Relaxed structures: amorphous Si39Sr36Al15Sc10 oxide

A learned potential made each cell by melting and quenching, and set its density. DFT then relaxed only the atoms.

A cell of the glass (Al5O47Sc3Si12Sr11), relaxed in r2SCAN:
78
Lattice="10.4234 0 0 0 10.4234 0 0 0 10.4234" pbc="T T T"
O 4.403 2.49 0.215
Si 7.552 7.051 0.205
O 9.102 6.41 0.36
Al 8.714 9.832 0.507
Sr 8.017 2.559 0.907
O 2.19 4.013 0.853
Sr 4.883 5.317 0.853
O 10.028 4.142 1.152
O 7.394 0.065 1.483
O 2.288 0.486 1.604
O 9.859 8.995 1.552
O 6.925 7.18 1.663
Sc 3.099 2.295 1.807
O 6.558 4.075 2.049
Si 1.024 4.184 2.007
Sr 4.89 8.532 2.231
Sc 0.878 9.862 2.597
O 3.696 6.392 2.683
O 1.052 5.637 2.782
Si 7.666 0.522 3.022
O 9.23 0.955 3.027
O 1.197 2.918 2.988
Sr 9.125 7.106 2.96
O 4.369 2.957 3.161
O 1.794 8.171 3.169
O 6.754 1.825 3.279
Si 5.95 3.253 3.278
Si 2.3 6.634 3.415
O 7.063 9.789 3.966
O 8.985 3.539 4.492
Sc 10.18 1.947 4.587
O 0.729 10.291 4.615
O 6.291 4 4.721
O 4.765 8.868 4.68
O 8.217 5.945 4.929
O 2.275 6.396 5.029
Si 7.81 4.373 5.241
O 9.368 8.295 5.316
Si 6.059 9.61 5.271
Sr 2.61 8.83 5.768
Si 10.058 9.723 5.777
O 9.111 0.627 5.873
O 5.575 0.527 6.074
Sr 0.261 5.305 6.139
Al 7.938 7.25 6.203
O 6.952 8.756 6.314
O 0.455 2.767 6.419
Sr 4.346 5.539 6.516
O 2.845 1.694 6.574
O 7.96 4.057 6.835
O 6.541 6.291 6.976
Al 4.497 1.458 7.051
O 0.524 9.453 7.114
Si 1.85 2.794 7.239
O 2.31 4.364 7.327
O 8.98 6.561 7.549
O 3.746 7.725 7.734
Sr 8.738 1.886 7.934
O 5.001 2.905 7.958
Al 7.647 5.397 8.069
Sr 5.847 8.869 8.486
O 4.427 0.601 8.675
O 1.684 2.632 8.881
Sr 10.232 8.017 8.961
Si 5.198 1.964 9.328
Al 2.102 4.412 9.308
O 0.576 5.32 9.338
Si 3.336 7.391 9.298
O 8.589 4.196 9.354
O 3.288 5.725 9.409
O 6.759 1.66 9.498
Sr 1.824 0.241 9.562
O 6.803 6.083 9.589
O 2.005 8.206 9.675
O 9.603 0.428 9.85
O 7.885 8.527 9.967
Si 9.694 4.996 10.195
O 4.548 7.839 10.303

A cell of the glass (Al5O47Sc3Si12Sr11), relaxed in r2SCAN:
78
Lattice="10.4234 0 0 0 10.4234 0 0 0 10.4234" pbc="T T T"
Sr 5.676 1.334 0.023
O 9.02 0.845 0.108
O 4.831 9.295 0.095
O 3.069 1.639 0.218
Si 3.313 9.091 0.519
O 4.16 5.137 0.572
Sr 0.493 3.187 0.812
O 9.016 8.1 0.919
O 2.921 7.592 1.093
Si 7.848 5.396 1.459
Si 3.302 6.023 1.539
Si 8.592 0.62 1.693
O 1.765 5.384 1.709
Si 2.964 1.23 1.804
O 7.053 0.255 1.919
O 9.435 5.298 1.92
O 6.91 6.626 1.914
O 2.865 9.984 1.868
O 7.197 4.069 2.2
O 8.906 2.083 2.409
Si 9.371 8.407 2.445
O 4.403 1.573 2.481
O 1.684 1.89 2.523
O 9.65 10.062 2.486
Al 0.464 5.807 2.811
O 0.306 7.582 2.931
O 4.018 6.222 3.034
Si 7.864 3.062 3.329
Sc 5.881 7.157 3.496
Sc 5.744 0.4 3.721
O 8.272 8.177 3.656
Sr 4.504 3.688 3.876
Sr 2.625 8.387 3.943
O 5.056 8.872 3.909
O 6.588 2.317 3.966
O 0.806 5.11 4.373
O 8.781 3.635 4.479
Sr 0.234 1.559 4.597
Al 8.35 9.212 5.112
O 6.452 6.365 5.244
O 7.041 10.322 5.241
O 4.479 1.043 5.399
O 2.59 2.893 5.407
O 9.988 9.823 5.482
Sr 9.074 5.852 5.592
Al 1.497 4.253 5.748
Si 3.257 1.629 6.286
O 5.258 4.245 6.261
O 3.113 7.897 6.262
O 8.403 8.12 6.512
O 0.175 3.411 6.63
Si 6.158 5.528 6.643
Sr 5.413 8.703 6.568
O 2.036 0.636 6.685
Sr 6.574 2.136 6.684
O 2.317 5.389 6.705
Al 9.972 8.832 6.961
Si 2.228 6.947 7.227
O 0.624 7.46 7.154
O 7.599 4.95 7.262
O 3.845 1.986 7.797
O 5.587 6.519 7.789
O 9.042 1.581 7.898
Si 10.149 2.816 8.073
O 9.829 9.596 8.564
Sr 4.018 4.632 8.654
Sc 2.353 0.892 8.796
O 2.568 6.774 8.782
O 7.196 10.281 8.843
Al 7.713 4.31 8.942
Si 8.725 0.316 8.96
O 0.95 2.274 8.972
O 6.495 3.106 9.023
O 9.444 3.902 9.039
O 2.258 9.524 9.776
Sr 0.651 7.68 9.912
Sr 6.772 7.876 10.09
O 7.708 5.456 10.27

A cell of the glass (Al5O50Sc3Si13Sr12), relaxed in r2SCAN:
83
Lattice="10.6591 0 0 0 10.6591 0 0 0 10.6591" pbc="T T T"
Sr 7.889 7.822 0.136
O 9.642 1.429 0.178
Sr 8.406 3.776 0.511
Sr 4.402 0.085 0.669
Sc 0.513 6.119 0.73
Sr 4.122 7.113 0.712
Si 1.433 9.336 0.739
O 5.864 3.167 0.827
O 0.195 3.879 1.128
O 9.25 6.087 1.102
O 5.984 8.949 1.172
O 8.941 9.801 1.25
O 1.046 7.946 1.446
O 1.719 0.088 1.533
O 2.411 2.824 2.108
Si 1.12 3.737 2.433
Sr 9.294 0.987 2.698
Sr 4.558 3.642 2.807
O 1.417 5.321 2.843
Si 6.217 8.723 2.757
O 4.036 1.018 3.106
O 8.144 3.621 3.097
O 4.82 7.926 3.137
O 7.51 7.875 3.17
Sc 2.071 0.964 3.327
Sr 8.975 6.028 3.505
O 0.533 2.853 3.699
O 6.369 10.132 3.659
O 0.246 10.329 3.837
O 2.583 9.275 4.038
Al 5.324 0.784 4.229
O 6.07 2.382 4.183
O 0.347 7.634 4.347
Si 7.515 3.041 4.447
Al 1.337 6.158 4.426
Si 1.027 9.103 4.493
Al 3.853 8.146 4.552
O 5.404 5.438 4.882
O 8.411 1.767 5.001
O 2.9 6.713 4.993
Al 1.026 3.308 5.44
O 0.411 5.053 5.37
Sr 7.95 8.993 5.438
O 1.613 1.383 5.544
O 2.788 3.812 5.707
O 7.524 4.123 5.674
O 7.858 6.627 5.839
O 4.828 0.574 5.88
Si 6.674 5.542 5.875
O 4.859 8.597 5.918
O 1.135 9.412 6.142
Sc 3.778 5.41 6.292
O 9.867 0.297 6.464
Si 9.135 1.759 6.492
O 10.281 2.882 6.538
Si 0.858 0.341 6.576
Si 5.06 9.926 6.858
O 5.858 5.616 7.314
O 6.642 10.012 7.323
Sr 3.405 1.962 7.5
Sr 9.773 5.099 7.496
O 8.084 1.812 7.674
O 1.407 0.602 8.041
O 2.914 6.165 7.989
O 4.065 10.058 8.081
Sr 2.124 8.679 8.343
Al 7.326 0.49 8.54
O 1.588 3.894 8.572
O 5.429 3.795 8.926
Si 6.299 5.21 8.888
O 7.88 4.934 8.988
Si 1.956 5.379 9.077
O 0.54 6.274 9.241
O 8.485 10.097 9.342
O 6.229 1.292 9.648
O 3.812 2.067 10.025
O 5.879 6.326 9.958
Si 5.332 2.619 10.066
O 0.309 9.758 10.237
Sr 1.341 2.125 10.28
O 2.491 5.49 10.622
O 2.841 9.031 10.618
Si 9.485 10.492 10.572

A cell of the glass (Al4O47Sc4Si12Sr11), relaxed in r2SCAN:
78
Lattice="10.4351 0 0 0 10.4351 0 0 0 10.4351" pbc="T T T"
O 2.27 5.713 0.466
Al 1.138 7.01 0.49
Si 7.513 1.581 0.813
O 6.224 2.571 0.848
O 6.624 5.235 0.834
O 8.908 2.46 0.937
Si 5.564 4.051 0.943
O 2.277 8.527 0.904
Sc 2.122 3.825 1.093
Sr 4.264 6.812 1.303
Sr 9.848 9.733 1.583
O 5.307 8.959 1.941
O 3.048 2.281 2.1
O 0.248 7.095 2.067
O 7.872 8.302 2.142
O 7.552 0.722 2.183
O 0.545 3.901 2.315
Sr 8.32 5.935 2.447
Al 9.792 2.629 2.533
O 4.9 4.14 2.501
Sr 3.287 10.209 2.607
Si 6.472 8.434 2.979
O 0.001 1.15 3.198
Si 4.127 2.828 3.17
Si 1.144 7.47 3.405
O 1.137 9.093 3.428
O 5.081 1.56 3.474
O 2.564 6.701 3.464
O 6.091 6.939 3.472
Al 6.616 0.774 3.65
O 8.678 3.578 3.673
O 6.569 9.541 4.206
O 3.45 3.429 4.518
Sr 1.108 4.412 4.677
O 0.243 6.956 4.734
Sc 0.879 0.123 4.825
O 7.434 1.601 4.944
Sr 4.491 5.909 4.923
O 2.852 0.313 5.092
Si 7.997 3.093 5.071
O 6.813 4.084 5.584
O 1.156 2.218 5.815
Sc 3.454 1.999 6.143
O 9.739 0.434 6.15
O 9.18 3.124 6.225
Si 0.852 7.26 6.301
O 1.554 8.719 6.272
Si 10.217 1.897 6.599
O 1.758 5.945 6.583
Sr 7.336 10.124 6.613
O 4.412 7.728 6.657
O 4.878 0.671 6.764
Sc 3.519 9.524 6.809
O 4.588 3.626 7.068
Si 6.12 4.181 7.116
O 5.959 5.803 7.201
O 9.966 7.285 7.321
Si 5.469 7.263 7.832
O 6.687 8.288 7.912
O 2.627 1.889 8.08
O 10.365 1.966 8.217
O 6.972 3.453 8.24
Sr 3.09 5.227 8.58
O 3.563 9.702 8.792
Si 10.047 7.593 8.934
Sr 5.03 1.744 9.002
Si 1.358 1.794 9.066
O 1.221 7.938 9.214
Sr 9.101 3.964 9.338
O 4.798 6.974 9.273
O 9.172 8.722 9.621
Al 2.204 9.339 9.765
O 7.277 0.691 9.945
O 1.258 3.176 9.911
O 10.056 6.243 9.897
O 1.312 0.446 9.98
Sr 6.836 8.745 10.244
O 4.275 3.976 10.409

A cell of the glass (Al5O48Sc3Si12Sr12), relaxed in r2SCAN:
80
Lattice="10.5339 0 0 0 10.5339 0 0 0 10.5339" pbc="T T T"
O 8.43 0.156 0.035
Si 8.137 4.669 0.094
O 3.517 0.683 0.189
O 5.312 2.729 0.158
Sc 4.567 4.721 0.322
O 6.781 8.495 0.365
O 2.607 4.281 0.485
O 9.361 5.707 0.455
O 8.468 3.164 0.662
Sr 1.252 6.714 0.717
O 6.745 5.202 0.84
Sr 4.33 8.798 0.85
Al 1.883 0.523 0.925
Si 4.752 1.458 0.959
Si 7.356 9.865 0.993
O 6.017 0.364 1.111
O 1.816 9.479 1.648
O 3.562 6.77 1.732
O 1.425 1.915 1.895
Sr 7.762 6.981 2.129
O 4.227 1.906 2.393
Sc 2.524 3.575 2.389
O 8.122 9.569 2.382
O 4.514 4.618 2.532
O 0.902 4.982 2.585
Sr 6.566 3.245 2.721
Sr 9.909 0.809 2.841
Si 4.275 6.146 3.063
O 0.86 7.481 3.322
Al 1.868 8.94 3.328
O 5.548 7.018 3.591
Si 0.311 5.975 3.734
O 3.536 9.017 3.809
O 8.206 1.99 3.965
O 9.247 6.121 3.965
O 2.484 3.458 4.427
O 3.339 6.025 4.442
O 1.076 10.17 4.353
Sr 3.654 1.256 4.604
O 5.492 2.819 4.884
O 0.912 5.461 5.208
Si 2.457 4.84 5.251
Sc 4.564 8.201 5.268
Sr 8.695 8.175 5.297
Si 8.195 1.693 5.522
O 7.624 0.199 5.877
O 4.952 10.236 5.922
O 9.779 1.782 5.965
Al 1.195 9.928 6.083
O 6.541 8.374 6.342
Si 5.855 3.289 6.36
O 7.523 2.848 6.496
O 5.812 4.904 6.628
O 2.622 9.063 6.621
O 10.389 9.059 6.655
Si 6.367 9.973 6.682
O 2.947 4.65 6.755
Sr 9.343 4.691 6.883
O 1.421 0.892 7.039
O 4.01 7.114 7.073
Si 0.036 1.671 7.404
Al 4.338 5.394 7.479
O 9.044 6.935 7.464
O 5.131 2.504 7.555
Si 2.848 7.994 7.867
Al 10.357 7.931 7.985
O 0.185 3.084 8.107
Sr 3.828 0.543 8.17
O 6.297 10.37 8.222
O 9.52 0.762 8.326
O 1.447 7.242 8.266
Sr 6.885 7.003 8.661
O 7.912 4.575 9.02
Sr 7.176 2.09 9.086
O 3.446 8.75 9.144
O 4.724 5.619 9.155
O 10.008 8.838 9.472
Si 9.787 10.407 9.674
O 0.516 0.628 10.356
Sr 0.34 3.34 10.522

A cell of the glass (Al5O49Sc3Si13Sr11), relaxed in r2SCAN:
81
Lattice="10.5512 0 0 0 10.5512 0 0 0 10.5512" pbc="T T T"
Sc 1.809 9.567 0.109
O 7.24 5.906 0.255
Sr 10.544 3.903 0.408
Si 7.055 1.895 0.496
O 4.881 4.053 0.565
O 10.494 9.355 0.612
O 4.711 7.512 0.701
O 8.144 0.65 0.819
O 2.32 0.671 1.231
O 5.694 1.365 1.226
O 7.586 3.278 1.243
Al 6.484 4.708 1.152
O 2.889 5.671 1.162
Sr 6.237 9.521 1.59
Si 3.455 7.114 1.685
O 2.272 8.205 1.68
O 10.425 1.831 1.809
Si 1.354 1.405 2.309
Sr 10.459 7.431 2.31
O 0.289 4.816 2.675
O 2.129 2.85 2.777
Sr 4.719 2.858 2.895
O 6.105 5.042 2.859
Sc 8.892 0.727 3.034
O 4.108 7.174 3.165
O 8.357 9.229 3.204
O 7.034 1.581 3.647
Si 1.351 4.075 3.642
O 8.615 6.566 3.635
O 1.145 0.503 3.655
Al 5.504 6.337 3.869
Sr 8.665 4.09 4.026
O 2.525 5.085 4.174
Si 8.047 7.949 4.188
O 6.415 7.794 4.374
O 9.453 1.55 4.621
O 0.44 8.047 4.62
Sr 2.598 9.054 4.557
O 0.632 3.375 4.912
Al 0.619 1.534 5.126
O 4.944 1.924 5.147
Si 6.631 1.764 5.219
O 4.834 5.56 5.316
Si 3.207 5.666 5.548
O 2.374 1.529 5.691
O 8.616 8.241 5.735
O 7.122 3.206 5.839
Si 10.226 7.897 6.008
O 2.839 7.142 6.111
O 4.143 10.156 6.148
O 7.009 0.599 6.242
Si 3.862 1.187 6.21
O 10.379 6.387 6.659
Sr 6.195 9.016 6.711
O 2.862 4.764 6.841
O 0.142 1.078 6.871
O 0.287 8.951 7.125
Sr 5.311 4.127 7.423
O 4.051 2.015 7.603
Sr 8.444 2.029 7.639
Sr 1.634 2.96 7.716
Si 0.235 10.386 7.928
Si 9.911 5.768 8.145
Sc 2.382 6.53 8.115
O 9.822 4.138 8.218
O 8.545 6.566 8.48
O 5.795 7.626 8.833
O 9.393 10.502 8.79
O 1.495 0.058 8.915
O 0.667 6.102 9.099
O 3.808 5.471 9.161
O 3.012 8.073 9.27
O 6.821 2.157 9.477
Al 7.389 7.156 9.658
Si 4.567 8.23 9.748
Sr 4.107 1.482 9.953
O 4.755 9.776 10.094
O 2.393 3.503 10.201
O 7.82 8.653 10.443
Al 9.016 9.909 10.408
Si 3.476 4.672 10.522
